Relaxed surfaces of Zr6N7 (Cmcm)

Miller indices refer to the conventional cell with roughly a = 3.2 Å, b = 10.7 Å, c = 18.9 Å. A slab's termination, or an adsorbate's site, needn't be the most stable one. Unless it was free, the lattice is the bulk crystal's, which may come from another functional.

A (001) slab (28 N and 24 Zr atoms), relaxed in r2SCAN:
52
Lattice="3.1606 0 0 0 10.6284 0 0 0 33.8858" pbc="T T F"
N 1.58 0.84 7.521
Zr 0 2.011 8.077
N 1.58 3.548 8.76
N 0 8.801 8.93
Zr 1.58 10.096 9.068
Zr 0 4.853 9.591
N 0 1.017 10.022
N 1.58 6.274 10.223
Zr 0 7.78 10.672
Zr 1.58 2.46 10.871
N 0 3.926 11.522
N 1.58 9.191 11.498
Zr 0 0.035 12.112
Zr 1.58 5.332 12.295
N 1.58 1.396 12.952
N 0 6.771 12.984
Zr 0 2.899 13.61
Zr 1.58 8.2 13.685
N 0 9.674 14.207
N 1.58 4.325 14.39
Zr 1.58 0.389 15.087
Zr 0 5.672 15.199
N 0 1.908 15.574
N 1.58 7.237 15.621
Zr 1.58 3.03 16.895
N 1.58 9.894 16.892
N 0 4.579 16.994
Zr 0 8.344 16.991
N 0 1.923 18.264
N 1.58 7.222 18.312
Zr 1.58 0.358 18.687
Zr 0 5.703 18.798
N 0 9.64 19.496
N 1.58 4.36 19.679
Zr 0 2.885 20.201
Zr 1.58 8.213 20.276
N 1.58 1.457 20.902
N 0 6.711 20.934
Zr 0 0.018 21.591
Zr 1.58 5.349 21.774
N 0 3.877 22.388
N 1.58 9.241 22.363
Zr 0 7.774 23.015
Zr 1.58 2.466 23.214
N 0 0.959 23.663
N 1.58 6.331 23.864
Zr 1.58 10.168 24.294
Zr 0 4.782 24.818
N 1.58 3.487 24.956
N 0 8.862 25.126
Zr 1.58 7.326 25.809
N 0 6.155 26.365

A (001) slab (14 N and 12 Zr atoms), relaxed in r2SCAN with the first 12 atoms held:
26
Lattice="3.1606 0 0 1.5803 5.3142 0 0 0 32.5458" pbc="T T F"
Zr 1.58 2.433 12.306
N 3.161 0.991 12.983
Zr 3.161 4.944 13.794
N 1.58 3.41 14.263
N 1.58 0.742 15.603
Zr 3.161 2.276 15.603
N 1.58 3.41 16.943
Zr 3.161 4.944 17.411
N 3.161 0.991 18.223
Zr 1.58 2.433 18.9
N 3.161 3.902 19.584
Zr 0 0 20.324
N 3.161 1.721 7.625
Zr 1.581 0.532 8.124
N 1.58 4.343 8.853
Zr 3.161 2.894 9.347
N 1.581 1.437 10.12
Zr 1.581 5.295 10.91
N 3.16 3.873 11.606
N 1.581 1.432 21.035
Zr 3.159 2.907 21.662
N 1.579 4.353 22.493
Zr 1.579 0.502 23.245
N 3.16 1.95 23.737
Zr 1.579 3.445 24.472
N 3.159 4.641 24.962

A (130) slab (70 N and 60 Zr atoms), relaxed in r2SCAN:
130
Lattice="7.1216 0 0 0 18.8858 0 0 0 27.78" pbc="T T F"
N 3.298 14.164 7.609
Zr 1.157 14.164 8.061
N 6.433 12.814 8.253
N 6.433 15.515 8.253
Zr 4.232 12.443 8.354
Zr 4.232 15.886 8.354
N 2.174 11.517 8.607
N 2.174 16.811 8.607
Zr 0.036 10.976 8.834
Zr 0.036 17.353 8.834
N 5.027 10.203 8.922
N 5.027 18.125 8.922
Zr 2.926 9.531 9.228
Zr 2.926 18.797 9.228
N 0.798 0.686 9.358
N 0.798 8.757 9.358
Zr 5.787 1.39 9.683
Zr 5.787 8.052 9.683
N 3.62 1.908 9.753
N 3.62 7.535 9.753
N 1.287 14.164 10.025
Zr 1.611 2.819 10.138
Zr 1.611 6.624 10.138
Zr 6.134 14.164 10.14
N 6.486 3.266 10.278
N 6.486 6.177 10.278
N 4.311 12.835 10.443
N 4.311 15.493 10.443
N 2.518 4.721 10.563
Zr 2.169 12.32 10.718
Zr 2.169 16.009 10.718
Zr 4.699 4.721 10.8
N 0.066 11.538 10.868
N 0.066 16.791 10.868
Zr 5.072 10.859 11.164
Zr 5.072 17.469 11.164
N 2.918 10.189 11.262
N 2.918 18.14 11.262
Zr 0.811 9.453 11.582
Zr 0.811 18.875 11.582
N 5.815 0.726 11.707
N 5.815 8.717 11.707
Zr 3.684 1.383 11.976
Zr 3.684 8.06 11.976
N 1.582 2.156 12.105
N 1.582 7.287 12.105
N 6.301 14.164 12.313
Zr 6.608 2.888 12.443
Zr 6.608 6.555 12.443
Zr 4.096 14.164 12.48
N 4.412 3.404 12.561
N 4.412 6.039 12.561
N 2.231 12.841 12.886
N 2.231 15.488 12.886
Zr 2.508 4.721 13.006
Zr 0.032 12.358 13.006
Zr 0.032 15.971 13.006
N 0.331 4.721 13.118
N 5.076 11.575 13.249
N 5.076 16.754 13.249
Zr 2.968 10.851 13.496
Zr 2.968 17.478 13.496
N 0.806 10.215 13.662
N 0.806 18.114 13.662
Zr 5.827 0 13.89
Zr 5.827 9.443 13.89
N 3.726 0.772 14.118
N 3.726 8.671 14.118
Zr 1.564 1.408 14.284
Zr 1.564 8.035 14.284
N 6.578 2.132 14.531
N 6.578 7.311 14.531
N 4.202 14.164 14.662
Zr 4.5 2.915 14.774
Zr 4.5 6.528 14.774
Zr 2.025 14.164 14.774
N 2.301 3.398 14.894
N 2.301 6.045 14.894
N 0.121 12.847 15.219
N 0.121 15.482 15.219
Zr 0.436 4.721 15.3
Zr 5.046 12.331 15.337
Zr 5.046 15.998 15.337
N 5.353 4.721 15.467
N 2.951 11.599 15.675
N 2.951 16.73 15.675
Zr 0.849 10.826 15.804
Zr 0.849 17.503 15.804
N 5.839 10.169 16.073
N 5.839 18.16 16.073
Zr 3.721 0.01 16.198
Zr 3.721 9.432 16.198
N 1.615 0.746 16.518
N 1.615 8.697 16.518
Zr 6.582 1.417 16.616
Zr 6.582 8.026 16.616
N 4.466 2.095 16.912
N 4.466 7.348 16.912
Zr 6.955 14.164 16.98
Zr 2.363 2.877 17.062
Zr 2.363 6.566 17.062
N 2.015 14.164 17.217
N 0.221 3.393 17.337
N 0.221 6.05 17.337
N 5.168 12.709 17.502
N 5.168 15.62 17.502
Zr 5.52 4.721 17.64
Zr 2.922 12.262 17.642
Zr 2.922 16.067 17.642
N 3.245 4.721 17.755
N 0.912 11.351 18.027
N 0.912 16.978 18.027
Zr 5.867 10.833 18.097
Zr 5.867 17.495 18.097
N 3.734 10.129 18.422
N 3.734 18.2 18.422
Zr 1.606 0.088 18.552
Zr 1.606 9.355 18.552
N 6.627 0.76 18.858
Zr 4.497 1.533 18.946
Zr 4.497 7.91 18.946
N 6.627 8.683 18.858
N 2.358 2.074 19.173
N 2.358 7.368 19.173
Zr 0.301 3 19.426
Zr 0.301 6.443 19.426
N 5.221 3.371 19.527
N 5.221 6.072 19.527
Zr 3.375 4.721 19.719
N 1.234 4.721 20.171

A (013) slab (56 N and 48 Zr atoms), relaxed in r2SCAN:
104
Lattice="3.1606 0 0 0 37.0586 0 0 0 25.8378" pbc="T T F"
N 1.58 1.695 7.722
N 0 35.753 7.677
N 0 4.699 7.841
N 1.58 7.707 8.064
N 1.58 10.574 8.318
Zr 1.58 36.839 8.431
Zr 0 2.744 8.464
N 1.58 13.587 8.518
Zr 1.58 5.739 8.601
Zr 0 11.951 8.619
Zr 0 34.007 8.671
Zr 0 8.842 8.76
Zr 0 15.074 8.8
N 1.58 16.648 8.769
Zr 1.58 31.009 8.844
Zr 0 18.245 8.935
N 1.58 19.797 8.941
Zr 0 21.351 9.334
N 1.58 22.978 9.294
N 1.58 26.126 9.503
Zr 0 24.531 9.554
Zr 0 27.716 9.723
N 1.58 29.178 9.711
N 0 32.028 9.83
N 0 0.55 10.093
N 1.58 34.759 10.057
N 1.58 3.458 10.181
N 0 6.31 10.374
N 1.58 9.128 10.649
N 0 12.001 10.729
N 0 14.942 10.864
N 0 18.017 11.053
Zr 1.58 1.451 11.326
Zr 0 4.376 11.373
Zr 1.58 16.499 11.355
Zr 1.58 19.606 11.353
Zr 0 35.607 11.363
Zr 1.58 13.336 11.526
Zr 1.58 32.528 11.474
Zr 1.58 7.268 11.57
N 0 21.165 11.582
Zr 1.58 22.75 11.677
N 0 24.399 11.656
Zr 0 10.187 11.756
N 0 27.71 11.84
Zr 1.58 26.01 11.906
Zr 1.58 29.422 12.002
N 0 30.931 12.246
N 0 33.805 12.452
N 0 2.454 12.612
N 1.58 36.741 12.594
N 1.58 5.218 12.806
N 0 8.019 13.031
N 1.58 10.783 13.225
N 0 13.555 13.244
N 1.58 16.49 13.385
N 1.58 19.364 13.592
Zr 0 20.874 13.836
Zr 0 24.286 13.932
N 1.58 22.586 13.997
Zr 1.58 3.05 14.082
N 1.58 25.897 14.182
Zr 0 27.546 14.161
Zr 0 5.969 14.268
N 1.58 29.131 14.256
Zr 0 36.96 14.312
Zr 0 17.768 14.364
Zr 1.58 8.861 14.465
Zr 0 11.786 14.512
Zr 1.58 14.688 14.475
Zr 0 30.69 14.485
Zr 0 33.796 14.483
N 1.58 32.279 14.785
N 1.58 35.353 14.974
N 1.58 1.236 15.109
N 0 4.109 15.189
N 1.58 6.927 15.463
N 0 9.78 15.657
N 1.58 12.687 15.745
N 0 15.537 15.781
N 1.58 18.268 16.008
N 0 21.118 16.127
Zr 1.58 22.58 16.114
N 0 24.17 16.335
Zr 1.58 25.765 16.284
N 0 27.318 16.544
Zr 1.58 28.945 16.504
N 0 30.499 16.897
Zr 1.58 32.05 16.902
Zr 0 19.287 16.994
Zr 1.58 35.222 17.038
Zr 1.58 4.395 17.078
N 0 33.648 17.069
Zr 1.58 1.286 17.218
Zr 0 7.499 17.236
Zr 1.58 16.289 17.167
N 0 36.708 17.319
Zr 1.58 10.493 17.373
Zr 0 13.457 17.406
N 0 2.663 17.52
N 0 5.53 17.774
N 1.58 8.538 17.997
N 0 11.542 18.116
N 1.58 14.543 18.161

A (027) slab (70 N and 60 Zr atoms), relaxed in r2SCAN with the first 51 atoms held:
130
Lattice="3.1606 0 0 1.5803 41.719 0 0 0 27.5661" pbc="T T F"
Zr 1.58 2.388 11.546
Zr 1.58 41.194 11.737
Zr 3.161 38.016 12.152
N 3.161 14.512 12.311
N 1.58 17.478 12.315
N 1.58 20.463 12.327
N 1.58 11.776 12.358
N 3.161 9.017 12.484
N 1.58 23.625 12.497
Zr 3.161 25.217 12.546
Zr 3.161 22.044 12.604
N 1.58 26.837 12.601
Zr 3.161 28.431 12.58
N 1.58 30.025 12.559
Zr 3.161 31.645 12.614
Zr 3.161 34.818 12.556
N 1.58 6.126 12.677
N 1.58 33.237 12.663
N 1.58 0.631 12.849
N 3.161 3.367 12.802
N 1.58 36.399 12.833
N 1.58 39.384 12.846
Zr 3.161 18.846 13.009
Zr 1.58 15.668 13.424
Zr 3.161 12.755 13.614
Zr 1.58 9.941 13.783
Zr 3.161 7.127 13.952
Zr 1.58 4.214 14.142
Zr 3.161 1.036 14.557
N 1.58 19.25 14.717
N 3.161 22.217 14.72
N 3.161 25.202 14.733
N 3.161 16.515 14.764
N 1.58 13.755 14.889
N 3.161 28.364 14.903
Zr 1.58 26.782 15.01
Zr 1.58 29.956 14.952
N 3.161 31.575 15.007
Zr 1.58 33.17 14.986
N 3.161 34.764 14.965
Zr 1.58 36.384 15.02
Zr 1.58 39.557 14.962
N 3.161 10.865 15.082
N 3.161 37.975 15.069
N 1.58 8.105 15.208
N 3.161 41.137 15.239
N 1.58 2.403 15.252
N 3.161 5.37 15.255
Zr 1.58 23.584 15.415
Zr 3.161 20.406 15.829
Zr 1.58 17.493 16.02
N 1.58 8.27 7.593
N 1.58 11.193 7.572
N 1.58 14.238 7.606
N 3.161 5.262 7.726
N 1.58 20.461 7.706
Zr 3.161 12.574 7.795
Zr 3.161 15.727 7.812
N 1.58 17.319 7.758
Zr 3.161 18.928 7.836
N 1.58 23.632 7.787
N 1.58 2.311 7.869
Zr 3.161 25.277 7.937
Zr 3.161 22.047 7.954
N 1.58 26.607 8.031
N 1.58 41.073 8.038
Zr 3.161 9.469 8.155
Zr 1.58 6.369 8.367
Zr 3.161 3.386 8.558
Zr 1.58 0.48 8.75
Zr 1.58 39.434 9.161
Zr 3.161 36.466 9.463
N 3.161 12.759 9.88
N 3.161 15.724 9.873
N 1.58 9.857 9.994
N 3.161 18.834 10.006
Zr 1.58 26.955 10.046
N 3.161 7.042 10.077
Zr 1.58 20.482 10.133
Zr 1.58 23.611 10.148
N 3.161 25.283 10.15
N 1.58 4.219 10.216
N 3.161 22.052 10.23
N 3.161 31.626 10.219
N 3.161 1.385 10.345
Zr 1.58 17.289 10.256
N 3.161 28.495 10.308
N 3.161 34.661 10.345
Zr 1.58 30.078 10.387
Zr 1.58 33.17 10.401
N 1.58 37.489 10.413
N 3.161 40.282 10.441
Zr 1.58 14.111 10.603
Zr 3.161 10.968 11.029
Zr 1.58 8.09 11.184
Zr 3.161 5.246 11.32
Zr 3.161 14.602 16.244
Zr 1.58 11.822 16.258
Zr 3.161 8.756 16.678
Zr 1.58 5.733 16.985
N 1.58 21.341 17.117
N 3.161 24.141 17.149
N 3.161 18.509 17.221
N 1.58 26.983 17.242
Zr 3.161 28.452 17.151
Zr 3.161 31.607 17.187
Zr 3.161 34.784 17.208
Zr 1.58 2.604 17.339
N 1.58 30.032 17.318
N 1.58 33.173 17.35
Zr 3.161 37.917 17.297
Zr 3.161 41.147 17.315
N 1.58 15.639 17.395
N 1.58 36.372 17.444
N 1.58 39.55 17.367
N 3.161 0.931 17.493
N 3.161 3.997 17.575
N 3.161 6.982 17.607
N 1.58 9.989 17.649
N 3.161 12.767 17.639
Zr 1.58 25.168 18.098
Zr 3.161 22.22 18.385
Zr 1.58 19.485 18.812
Zr 3.161 11.03 18.985
Zr 3.161 16.624 18.992
Zr 1.58 13.758 19.215
N 3.161 20.596 19.53
N 1.58 17.672 19.702
N 3.161 14.8 19.913
N 1.58 11.818 19.98
